Relaxed surfaces of Li2EuHfF8 (I-4)

Miller indices refer to the conventional cell with roughly a = 5.3 Å, c = 11.0 Å. A slab's termination, or an adsorbate's site, needn't be the most stable one. Unless it was free, the lattice is the bulk crystal's, which may come from another functional.

A (112) slab (4 Eu, 32 F, 4 Hf and 8 Li atoms, net moment 28 μB), relaxed in r2SCAN with the first 20 atoms held:
48
Lattice="6.5798 0 0 0 7.2951 0 0 0 27.0023" pbc="T T F"
F 0.904 3.743 11.285
F 0.485 7.199 11.915
Eu 4.558 0 11.982
Hf 1.268 1.824 11.982
Li 4.558 3.648 11.982
Li 1.268 5.471 11.982
F 5.713 2.137 12.069
F 2.88 3.08 12.679
F 5.084 5.158 13.014
F 2.532 0.568 13.201
F 0.883 5.093 13.802
F 0.777 2.202 13.961
F 5.462 0.096 14.321
Li 2.536 0 15.018
Li 5.826 1.824 15.018
Eu 2.536 3.648 15.018
F 5.043 3.552 14.951
Hf 5.826 5.471 15.018
F 3.691 5.785 15.105
F 0.858 6.727 15.714
F 4.575 4.855 7.675
F 3.061 7.188 8.2
F 5.18 1.707 8.314
F 2.408 3.548 8.552
Li 3.4 1.693 8.823
Li 6.219 0.283 8.929
Eu 6.43 3.624 8.917
F 1.167 5.717 8.891
Hf 3.224 5.395 9.044
F 4.983 6.434 9.731
F 0.58 1.535 9.995
F 4.384 4.003 10.179
F 2.915 1.422 10.752
F 2.783 5.824 10.996
F 2.962 1.482 16.128
F 0.492 4.142 16.177
F 5.511 1.415 16.769
F 5.424 5.761 17.026
F 3.24 3.631 17.383
F 3.072 7.072 17.917
Hf 3.89 1.73 18.017
Li 6.424 4.255 17.969
Eu 0.574 0.124 18.122
Li 2.943 5.243 18.23
F 1.172 5.257 18.726
F 5.186 3.104 18.774
F 2.169 1.87 19.027
F 5.033 0.634 19.265

A (100) slab (4 Eu, 32 F, 4 Hf and 8 Li atoms, net moment 28 μB), relaxed in r2SCAN:
48
Lattice="5.1584 0 0 0 10.9525 0 0 0 25.4177" pbc="T T F"
F 1.25 1.633 7.618
F 3.872 2.154 7.752
F 1.049 4.194 8.12
F 4.927 10.139 8.2
Eu 2.722 10.922 8.541
Hf 0.184 2.6 8.972
Li 2.376 4.86 9.235
Li 5.097 8.864 9.418
F 4.068 4.182 9.615
F 1.782 8.774 9.587
F 1.178 1.126 10.111
F 3.918 1.603 10.216
F 1.948 6.369 10.314
F 4.27 7.419 10.306
F 1.401 3.572 10.501
F 3.85 9.804 10.672
Li 5.137 0.16 11.31
Li 2.677 2.472 11.413
Hf 2.629 8.134 11.359
Eu 0.042 5.395 11.49
F 1.528 9.891 11.885
F 4.099 3.348 12.399
F 3.258 6.414 12.505
F 0.979 7.503 12.461
F 4.48 0.937 12.913
F 1.6 2.027 12.957
F 3.639 8.825 13.019
F 1.051 4.415 13.532
Eu 2.537 10.871 13.927
Li 5.06 7.948 14.005
Hf 5.109 2.658 14.059
Li 2.6 5.637 14.107
F 3.887 4.327 14.746
F 1.178 9.048 14.917
F 0.631 0.893 15.104
F 3.468 1.942 15.112
F 3.82 7.079 15.202
F 1.401 6.603 15.306
F 0.797 3.298 15.831
F 3.67 9.659 15.803
Li 2.64 3.388 16
Li 0.204 10.337 16.183
Hf 2.395 8.076 16.445
Eu 5.015 5.445 16.876
F 2.811 4.663 17.218
F 1.531 9.671 17.298
F 3.865 7.63 17.665
F 1.329 7.11 17.8

A (101) slab (3 Eu, 24 F, 3 Hf and 6 Li atoms, net moment 20.7 μB), relaxed in r2SCAN with the first 12 atoms held:
36
Lattice="5.1584 0 0 -2.5792 6.0533 0 0 0 28.8673" pbc="T T F"
F 4.492 0.288 12.397
F 1.625 1.22 12.858
F -1.09 2.693 12.961
Eu 0 4.954 12.971
Hf 0 1.378 14.137
F 1.11 3.225 14.271
F -1.913 5.395 14.405
F 3.534 0.291 14.83
Li 2.579 3.855 15.304
F -1.11 2.657 15.476
F 1.09 1.309 15.9
Li 2.579 0.279 16.471
F -0.411 2.294 7.912
F -0.67 4.877 8.139
Eu 2.693 1.148 8.353
F 1.841 3.423 8.382
Hf 0.16 3.593 9.465
F 1.205 5.533 9.678
F 0.993 1.552 9.957
F 3.745 2.413 10.217
Li 0.098 0.04 10.642
F -1.048 4.85 10.775
F 1.189 3.61 11.309
Li 2.589 2.421 11.684
F 1.847 4.347 17.021
Eu 0.057 2.801 17.587
F -0.951 5.108 17.579
F 3.908 0.62 17.827
F 3.176 3.141 18.85
Hf 2.556 5.226 18.839
F 1.026 1.02 18.985
Li 2.809 1.415 19.353
F 0.976 4.053 19.516
F 3.926 0.269 20.282
F -1.528 4.996 20.523
Li 0.219 4.99 20.884

A (121) slab (5 Eu, 40 F, 5 Hf and 10 Li atoms, net moment 35 μB), relaxed in r2SCAN with the first 23 atoms held:
60
Lattice="6.5798 0 0 -0.5137 9.8107 0 0 0 27.0487" pbc="T T F"
F -0.028 7.019 11.474
Eu 4.044 6.993 11.588
F 4.821 1.799 12.11
Li 3.29 0.678 12.152
F 0.012 9.414 12.245
F 0.344 3.316 12.449
F 4.949 4.856 12.547
F 2.391 8.659 12.478
F 2.018 6.072 12.568
Li 2.022 4.174 12.716
Hf 0.754 7.671 13.281
F 5.2 7.706 13.605
F 2.507 1.383 13.731
Eu 0 1.356 13.845
Li 5.312 4.852 14.41
F 0.263 5.974 14.368
F 2.548 3.777 14.502
F 4.927 3.022 14.735
F 2.366 7.491 14.706
F 4.554 0.436 14.825
F 0.391 9.031 14.804
Li 4.044 8.349 14.974
Hf 3.29 2.034 15.538
F 3.362 7.955 7.676
F 2.831 0.94 7.791
F 1.978 5.165 8.392
Li 3.423 6.157 8.491
F 0.555 8.995 9.039
Hf 2.527 9.197 8.989
Eu 2.042 2.959 9.212
F 4.481 2.803 9.298
F 4.504 5.327 9.916
Li 0.879 6.133 9.855
F 2.325 7.318 9.893
F 4.29 9.12 10.047
F 0.269 4.461 10.186
F 0.04 1.933 10.271
Li 0.019 0.063 10.441
F 2.659 0.785 10.439
Hf 5.273 3.484 11.022
F 3.134 3.575 11.31
F 1.164 2.073 15.816
F 4.469 5.636 15.865
Eu 1.99 5.542 16.184
F 4.894 8.135 16.573
F 2.812 0.363 16.695
Li 0.565 9.107 16.762
F 4.845 1.92 16.982
F 2.89 3.39 17.072
F -0.044 4.738 17.216
F 0.51 7.206 17.239
Li 0.099 2.116 17.314
Hf 5.249 6.333 17.66
F 3.238 6.79 17.846
F 0.215 0.418 17.94
Eu 4.066 9.605 18.447
Li 3.968 3.15 18.654
F 4.638 4.854 18.855
F 5.335 7.57 19.212
F 3.998 1.66 19.578
